Relaxed structures: Fm-3m Pd(100) on P42/mnm RuO2(110)

5 cells of Pd(100) on 2 of RuO2(110), with [031] along [001]; the film is strained by +2.6% and +0.9% in the plane and −2.7% along its normal. The learned potential PET-MAD placed the film on the substrate, for up to three pairs of terminations. DFT then relaxed up to 6 Å on each side of the interface, with the rest of the substrate held and the rest of the film rigid, and the same atoms of each slab alone.

The interface (O32Pd30Ru16), relaxed in r2SCAN+rVV10:
78
Lattice="6.2205 0 0 0 6.3195 0 0 0 35.84" pbc="T T F"
O 3.106 0.005 6.535
O 6.216 0.005 6.535
Ru 1.553 0.001 7.628
Ru 4.663 0.001 7.628
O 1.556 1.961 7.66
O 4.666 1.961 7.66
O 1.558 4.363 7.658
O 4.668 4.363 7.658
Ru 0.002 3.162 7.804
Ru 3.112 3.162 7.804
O 0.002 0.001 8.918
O 3.112 0.001 8.918
O 3.109 3.159 9.673
O 6.219 3.159 9.673
Ru 0.001 0.002 10.857
Ru 3.112 0.002 10.857
O 1.556 1.221 10.872
O 4.667 1.221 10.872
Ru 1.555 3.16 10.887
Ru 4.665 3.16 10.887
O 1.557 5.1 10.873
O 4.667 5.1 10.873
O 0 3.16 12.107
O 3.11 3.16 12.107
O 0 0 12.807
O 3.11 0 12.807
O 1.555 1.933 14.046
O 4.667 1.935 14.041
Ru 3.111 3.166 14.018
Ru 6.22 3.164 14.02
O 1.558 4.39 14.024
O 4.663 4.394 14.02
Ru 4.668 0.005 14.058
Ru 1.557 6.316 14.059
O 0.002 6.304 15.284
O 3.12 6.314 15.296
O 3.124 3.201 15.935
O 6.21 3.225 15.928
Ru 1.569 3.178 17.137
Ru 0.018 0.031 17.229
Ru 3.112 0.046 17.228
O 4.692 1.238 17.178
O 1.551 1.258 17.162
Ru 4.663 3.166 17.165
O 1.577 5.128 17.255
O 4.665 5.129 17.415
O 0.016 3.177 18.262
O 3.09 3.057 18.422
Pd 4.694 5.448 19.71
Pd 0.898 0.33 19.815
Pd 3.345 1.484 19.821
Pd 2.24 4.244 19.913
Pd 5.864 2.729 20.088
Pd 5.277 0.899 21.812
Pd 1.592 2.211 21.817
Pd 4.036 3.518 21.815
Pd 0.33 4.771 21.761
Pd 2.83 6.041 21.796
Pd 0.951 0.316 23.692
Pd 3.435 1.589 23.694
Pd 5.922 2.85 23.664
Pd 2.183 4.126 23.689
Pd 4.685 5.375 23.708
Pd 5.303 0.955 25.565
Pd 1.571 2.219 25.565
Pd 4.059 3.483 25.565
Pd 0.327 4.747 25.565
Pd 2.815 6.01 25.565
Pd 0.949 0.323 27.44
Pd 3.437 1.587 27.44
Pd 5.925 2.851 27.44
Pd 2.193 4.115 27.44
Pd 4.681 5.378 27.44
Pd 5.302 0.955 29.305
Pd 1.57 2.219 29.305
Pd 4.058 3.483 29.305
Pd 0.326 4.747 29.305
Pd 2.814 6.011 29.305

The strained slab of Fm-3m Pd(100) alone (Pd30), relaxed in r2SCAN+rVV10:
30
Lattice="6.2205 0 0 0 6.3195 0 0 0 22.4" pbc="T T F"
Pd 0.972 0.341 6.523
Pd 3.46 1.602 6.522
Pd 5.945 2.869 6.523
Pd 2.213 4.131 6.522
Pd 4.705 5.4 6.523
Pd 5.324 0.974 8.389
Pd 1.593 2.235 8.387
Pd 4.08 3.501 8.387
Pd 0.348 4.763 8.388
Pd 2.837 6.026 8.387
Pd 0.97 0.338 10.263
Pd 3.457 1.602 10.262
Pd 5.946 2.867 10.263
Pd 2.213 4.13 10.262
Pd 4.7 5.394 10.262
Pd 5.323 0.968 12.139
Pd 1.591 2.232 12.139
Pd 4.079 3.496 12.139
Pd 0.347 4.76 12.139
Pd 2.835 6.024 12.139
Pd 0.969 0.336 14.014
Pd 3.457 1.6 14.014
Pd 5.945 2.864 14.014
Pd 2.213 4.128 14.014
Pd 4.701 5.392 14.014
Pd 5.322 0.968 15.878
Pd 1.59 2.232 15.878
Pd 4.078 3.496 15.878
Pd 0.346 4.76 15.878
Pd 2.834 6.024 15.878
